Relaxed crystal structures

ReO3 (P6/mmm), relaxed in r2SCAN:
{"group": "P6/mmm", "cell": {"a": 7.306, "c": 3.746}, "sites": [["Re", "3f", 0.5, 0, 0], ["O", "3g", 0.5, 0, 0.5], ["O", "6l", 0.2136, 0.4272, 0]]}

OsWRe2O12 (R-3m), relaxed in r2SCAN:
{"group": "R-3m", "cell": {"a": 5.315, "c": 25.983}, "sites": [["W", "3a", 0, 0, 0], ["Os", "3b", 0, 0, 0.5], ["Re", "6c", 0, 0, 0.2481], ["O", "18h", 0.8319, 0.1681, 0.0423], ["O", "18h", 0.8321, 0.1679, 0.5415]]}

MoRe3O8 (P2), relaxed in r2SCAN:
{"group": "P2", "cell": {"a": 4.823, "b": 5.655, "c": 4.608, "beta": 90.23}, "sites": [["Mo", "1a", 0, 0.11, 0], ["Re", "1b", 0, 0.8998, 0.5], ["Re", "1c", 0.5, 0.6114, 0], ["Re", "1d", 0.5, 0.399, 0.5], ["O", "2e", 0.2456, 0.3652, 0.1585], ["O", "2e", 0.2556, 0.8634, 0.1571], ["O", "2e", 0.2569, 0.1471, 0.6531], ["O", "2e", 0.245, 0.6469, 0.6571]]}

MoRe3O8 (P2), relaxed in PBEsol:
{"group": "P2", "cell": {"a": 4.806, "b": 5.634, "c": 4.601, "beta": 90.14}, "sites": [["Mo", "1a", 0, 0.11, 0], ["Re", "1b", 0, 0.8992, 0.5], ["Re", "1c", 0.5, 0.6117, 0], ["Re", "1d", 0.5, 0.3987, 0.5], ["O", "2e", 0.2468, 0.3648, 0.1581], ["O", "2e", 0.2562, 0.8621, 0.1573], ["O", "2e", 0.2562, 0.1472, 0.6531], ["O", "2e", 0.2445, 0.647, 0.6572]]}

OsMoRe2O12 (P4/mmm), relaxed in r2SCAN:
{"group": "P4/mmm", "cell": {"a": 3.751, "c": 15.043}, "sites": [["Mo", "1a", 0, 0, 0], ["Os", "1b", 0, 0, 0.5], ["Re", "2g", 0, 0, 0.2508], ["O", "2g", 0, 0, 0.1287], ["O", "2g", 0, 0, 0.374], ["O", "2f", 0, 0.5, 0], ["O", "2e", 0, 0.5, 0.5], ["O", "4i", 0, 0.5, 0.2512]]}

ReTcO6 (P4/mmm), relaxed in r2SCAN:
{"group": "P4/mmm", "cell": {"a": 3.737, "c": 7.504}, "sites": [["Re", "1a", 0, 0, 0], ["Tc", "1b", 0, 0, 0.5], ["O", "2g", 0, 0, 0.245], ["O", "2f", 0, 0.5, 0], ["O", "2e", 0, 0.5, 0.5]]}

Re2RuB (Cmcm), relaxed in r2SCAN:
{"group": "Cmcm", "cell": {"a": 2.822, "b": 9.352, "c": 7.34}, "sites": [["Re", "8f", 0, 0.1289, 0.0685], ["Ru", "4c", 0, 0.4218, 0.25], ["B", "4c", 0, 0.7444, 0.25]]}
